Relaxed structures from a DFT study of these cases:
- bis(ethylcyclopentadienyl)ruthenium adsorbed on a full inhibitor layer of benzaldehyde (bound by benzaldehyde → C7H5O* + ½ H2; 2.5 per nm²) on bare Ru(0001)
- the reaction Ru(EtCp)2 → C14H17Ru* + H* (by C-H scission; Ru(EtCp)2 = bis(ethylcyclopentadienyl)ruthenium) at a full inhibitor layer of benzaldehyde (bound by benzaldehyde → C7H5O* + ½ H2; 2.5 per nm²) on bare Ru(0001)
- bis(ethylcyclopentadienyl)ruthenium adsorbed on a full inhibitor layer of benzaldehyde (bound by benzaldehyde → C7H5O* + ½ H2; 2.5 per nm²), less one molecule per cell, on bare Ru(0001)
- the reaction Ru(EtCp)2 → C14H17Ru* + H* (by C-H scission; Ru(EtCp)2 = bis(ethylcyclopentadienyl)ruthenium) at a full inhibitor layer of benzaldehyde (bound by benzaldehyde → C7H5O* + ½ H2; 2.5 per nm²), less one molecule per cell, on bare Ru(0001)
- the reaction [C7H5O]* + Ru(EtCp)2 → EtCp* + [C7H5O]Ru(EtCp)* (Ru(EtCp)2 = bis(ethylcyclopentadienyl)ruthenium) at a full inhibitor layer of benzaldehyde (bound by benzaldehyde → C7H5O* + ½ H2; 2.5 per nm²), less one molecule per cell, on bare Ru(0001)

They can include metastable forms and reference structures, such as a clean host or a free molecule. Learned potentials proposed many of the starting structures, and made any amorphous part.

A slab (C35H33O3Ru101), relaxed in r2SCAN+rVV10 with the first 50 atoms held:
172
Lattice="13.485 0 0 -6.7425 11.6784 0 0 0 30" pbc="T T F"
Ru 0 1.557 6
Ru 2.697 1.557 6
Ru 5.394 1.557 6
Ru 8.091 1.557 6
Ru 10.788 1.557 6
Ru -1.349 3.893 6
Ru 1.348 3.893 6
Ru 4.045 3.893 6
Ru 6.742 3.893 6
Ru 9.439 3.893 6
Ru -2.697 6.229 6
Ru 0 6.229 6
Ru 2.697 6.229 6
Ru 5.394 6.229 6
Ru 8.091 6.229 6
Ru -4.046 8.564 6
Ru -1.349 8.564 6
Ru 1.348 8.564 6
Ru 4.045 8.564 6
Ru 6.742 8.564 6
Ru -5.394 10.9 6
Ru -2.697 10.9 6
Ru 0 10.9 6
Ru 2.697 10.9 6
Ru 5.394 10.9 6
Ru 1.348 0.779 8.126
Ru 4.045 0.779 8.126
Ru 6.742 0.779 8.126
Ru 9.439 0.779 8.126
Ru 12.136 0.779 8.126
Ru 0 3.114 8.126
Ru 2.697 3.114 8.126
Ru 5.394 3.114 8.126
Ru 8.091 3.114 8.126
Ru 10.788 3.114 8.126
Ru -1.349 5.45 8.126
Ru 1.348 5.45 8.126
Ru 4.045 5.45 8.126
Ru 6.742 5.45 8.126
Ru 9.439 5.45 8.126
Ru -2.697 7.786 8.126
Ru 0 7.786 8.126
Ru 2.697 7.786 8.126
Ru 5.394 7.786 8.126
Ru 8.091 7.786 8.126
Ru -4.046 10.121 8.126
Ru -1.349 10.121 8.126
Ru 1.348 10.121 8.126
Ru 4.045 10.121 8.126
Ru 6.742 10.121 8.126
Ru 2.688 1.569 10.24
Ru 8.091 1.552 10.237
Ru -1.346 3.889 10.233
Ru 4.063 3.893 10.241
Ru 6.764 3.888 10.241
Ru -2.703 6.24 10.236
Ru -0.001 6.228 10.239
Ru 2.718 6.235 10.237
Ru 5.4 6.225 10.236
Ru -4.057 8.546 10.241
Ru 1.345 8.558 10.234
Ru 6.744 8.555 10.227
Ru -5.396 10.902 10.241
Ru -2.684 10.89 10.239
Ru 2.706 10.899 10.224
Ru 5.388 10.903 10.246
Ru 5.381 1.547 10.253
Ru 10.799 1.55 10.253
Ru -0.008 1.571 10.277
Ru 1.346 3.902 10.251
Ru 9.452 3.888 10.252
Ru 8.086 6.226 10.261
Ru -1.349 8.57 10.254
Ru 4.052 8.561 10.252
Ru -0.023 10.882 10.26
Ru 1.361 0.758 12.279
Ru 4.046 0.755 12.347
Ru 6.734 0.761 12.266
Ru 9.435 0.803 12.307
Ru 8.1 3.046 12.326
Ru 2.745 3.137 12.347
Ru 5.404 3.064 12.295
Ru 10.794 3.099 12.337
Ru -1.366 5.488 12.319
Ru 1.362 5.542 12.329
Ru 4.028 5.482 12.282
Ru -2.66 7.753 12.282
Ru -0.041 7.794 12.283
Ru 2.733 7.798 12.274
Ru 5.407 7.756 12.266
Ru -4.063 10.094 12.281
Ru 1.345 10.097 12.313
Ru 4.085 10.066 12.34
Ru 6.77 10.128 12.264
Ru 12.236 0.782 12.449
Ru 0.077 3.141 12.413
Ru 6.736 5.441 12.376
Ru 9.446 5.478 12.374
Ru 8.044 7.782 12.427
Ru -1.343 10.124 12.43
C -1.152 4.244 13.916
C 6.972 3.534 13.959
C -2.959 9.71 14.297
C 4.074 11.627 14.317
C 2.888 0.173 14.357
C 9.554 0.643 14.425
C 12.06 0.736 14.365
O 5.857 3.038 14.382
C 0.246 4.28 14.382
C 3.114 4.492 14.4
C 7.435 4.861 14.38
C 0.89 5.582 14.436
C 2.306 5.677 14.443
C 2.957 9.45 14.412
C 1.673 10.098 14.436
C -4.207 10.447 14.352
C 1.616 11.53 14.386
C 4.317 0.311 14.458
C 1.046 3.094 14.506
C 2.49 3.213 14.513
O 11.394 3.503 14.491
C 8.87 5.048 14.474
C 6.517 5.954 14.501
C 7.065 7.291 14.53
C 4.167 10.201 14.463
C -1.838 10.623 14.539
C 9.379 6.355 14.55
C 8.471 7.486 14.562
H -2.853 8.689 14.649
H 7.427 0.347 14.657
H 2.16 0.9 14.69
H 4.15 4.528 14.718
H 0.285 6.43 14.748
H 3 8.417 14.741
H 9.473 4.217 14.809
H 2.777 6.594 14.77
H 0.843 9.541 14.835
H -5.139 10.114 14.792
H 4.803 1.162 14.922
H 9.533 1.636 14.867
H 0.596 2.194 14.901
H 5.511 5.797 14.866
H -3.093 6.5 14.911
H 6.434 8.095 14.897
H 5.071 9.777 14.886
H 3.084 2.453 14.998
H -4.662 8.38 15.043
O 12.488 1.169 15.474
H -0.778 9.233 15.79
C -1.112 10.277 15.833
H -0.229 10.896 15.989
Ru 11.832 2.856 16.454
H 1.149 4.667 17.031
H -1.427 5.644 17.04
H -2.906 9.797 16.984
C -2.029 10.446 17.05
H -2.382 11.475 17.135
H 9.673 4.437 17.454
C -1.586 4.683 17.509
C 10.643 4.045 17.725
H 1.459 3.113 17.785
C 0.922 4.058 17.91
C -0.544 3.787 17.956
H -1.493 10.197 17.968
C 10.899 2.761 18.331
C -1.176 2.619 18.512
H 10.148 2.031 18.594
H -0.665 1.765 18.931
H 2.476 4.967 19.125
C 1.403 4.772 19.177
H 0.889 5.726 19.303
H 1.208 4.167 20.064
